Relaxed structures: Im-3m Cr(111) on Fm-3m Cs2PbCl6(111)

3 cells of Cr(111) on 1 of Cs2PbCl6(111), with [11-2] along [10-1]; the film is strained by +1.5% and +1.5% in the plane and −1.7% along its normal. The learned potential PET-MAD placed the film on the substrate, for up to three pairs of terminations. DFT then relaxed up to 6 Å on each side of the interface, with the rest of the substrate held and the rest of the film rigid, and the same atoms of each slab alone.

The interface (Cl24Cr42Cs8Pb4), relaxed in r2SCAN+rVV10:
78
Lattice="7.3373 0 0 -3.6687 6.3543 0 0 0 50.4" pbc="T T F"
Cl 1.806 1.052 7.668
Cl 5.523 1.052 7.674
Cl 3.66 4.272 7.666
Cs 0 4.238 7.755
Pb -0.001 0.006 9.106
Cl -0.002 2.07 10.604
Cl -1.884 5.326 10.6
Cl 1.88 5.327 10.6
Cs 3.668 2.123 10.678
Cs 0 0 13.666
Cl 3.669 0.041 13.695
Cl 1.87 3.157 13.695
Cl 5.468 3.157 13.695
Pb 3.669 2.118 15.164
Cl 1.87 1.079 16.633
Cl 5.468 1.079 16.633
Cl 3.669 4.195 16.633
Cs 0 4.236 16.661
Cs 3.669 2.118 19.657
Cl 0 2.159 19.686
Cl -1.799 5.275 19.686
Cl 1.799 5.275 19.686
Pb 0 4.236 21.155
Cl -1.799 3.198 22.623
Cl 1.799 3.198 22.623
Cl 0 6.314 22.623
Cs 0 0 22.652
Cs -0.002 4.253 25.337
Cl 1.826 1.111 25.913
Cl 5.503 1.054 26.137
Cl 3.69 4.281 26.078
Pb 0.095 0.062 27.53
Cs 3.549 2.117 28.564
Cl -0.835 2.2 30.277
Cl 2.498 4.789 30.369
Cl -1.154 5.784 30.364
Cr 1 2.1 31.834
Cr 4.688 4.27 31.77
Cr 0.999 6.266 31.779
Cr 2.221 0.011 32.731
Cr 5.875 2.085 32.683
Cr 2.226 4.176 32.73
Cr 3.456 2.094 33.462
Cr -0.211 4.2 33.529
Cr 3.456 6.339 33.521
Cr 4.679 4.207 34.34
Cr 1.01 6.332 34.341
Cr 1.015 2.092 34.361
Cr 5.895 2.091 35.206
Cr 2.236 4.208 35.216
Cr -1.433 6.332 35.216
Cr 3.459 2.092 36.037
Cr -0.212 4.21 36.043
Cr 3.457 6.329 36.042
Cr 1.01 2.092 36.901
Cr 4.681 4.21 36.897
Cr 1.012 6.328 36.898
Cr 5.903 2.092 37.756
Cr 2.235 4.21 37.756
Cr -1.434 6.328 37.756
Cr 3.457 2.092 38.594
Cr -0.211 4.21 38.594
Cr 3.457 6.328 38.594
Cr 1.012 2.092 39.431
Cr 4.68 4.21 39.431
Cr 1.012 6.328 39.431
Cr 5.903 2.092 40.269
Cr 2.235 4.21 40.269
Cr -1.434 6.328 40.269
Cr 3.457 2.092 41.107
Cr -0.211 4.21 41.107
Cr 3.457 6.328 41.107
Cr 1.012 2.092 41.944
Cr 4.68 4.21 41.944
Cr 1.012 6.328 41.944
Cr 5.903 2.092 42.782
Cr 2.235 4.21 42.782
Cr -1.434 6.328 42.782

The strained slab of Im-3m Cr(111) alone (Cr42), relaxed in r2SCAN+rVV10:
42
Lattice="7.3373 0 0 -3.6687 6.3543 0 0 0 24" pbc="T T F"
Cr 1.023 2.099 6.53
Cr 4.692 4.217 6.53
Cr 1.023 6.335 6.53
Cr 5.914 2.098 7.43
Cr 2.246 4.216 7.431
Cr -1.423 6.334 7.43
Cr 3.468 2.098 8.132
Cr -0.2 4.216 8.132
Cr 3.469 6.334 8.132
Cr 1.022 2.097 9.051
Cr 4.691 4.215 9.051
Cr 1.022 6.333 9.051
Cr 5.913 2.097 9.891
Cr 2.245 4.215 9.891
Cr -1.424 6.333 9.891
Cr 3.467 2.096 10.715
Cr -0.201 4.214 10.715
Cr 3.467 6.332 10.715
Cr 1.022 2.096 11.575
Cr 4.69 4.214 11.575
Cr 1.022 6.332 11.575
Cr 5.913 2.096 12.419
Cr 2.244 4.214 12.419
Cr -1.424 6.332 12.419
Cr 3.467 2.096 13.256
Cr -0.201 4.214 13.256
Cr 3.467 6.332 13.256
Cr 1.022 2.096 14.094
Cr 4.69 4.214 14.094
Cr 1.022 6.332 14.094
Cr 5.913 2.096 14.932
Cr 2.244 4.214 14.932
Cr -1.424 6.332 14.932
Cr 3.467 2.096 15.769
Cr -0.201 4.214 15.769
Cr 3.467 6.332 15.769
Cr 1.022 2.096 16.607
Cr 4.69 4.214 16.607
Cr 1.022 6.332 16.607
Cr 5.913 2.096 17.445
Cr 2.244 4.214 17.445
Cr -1.424 6.332 17.445
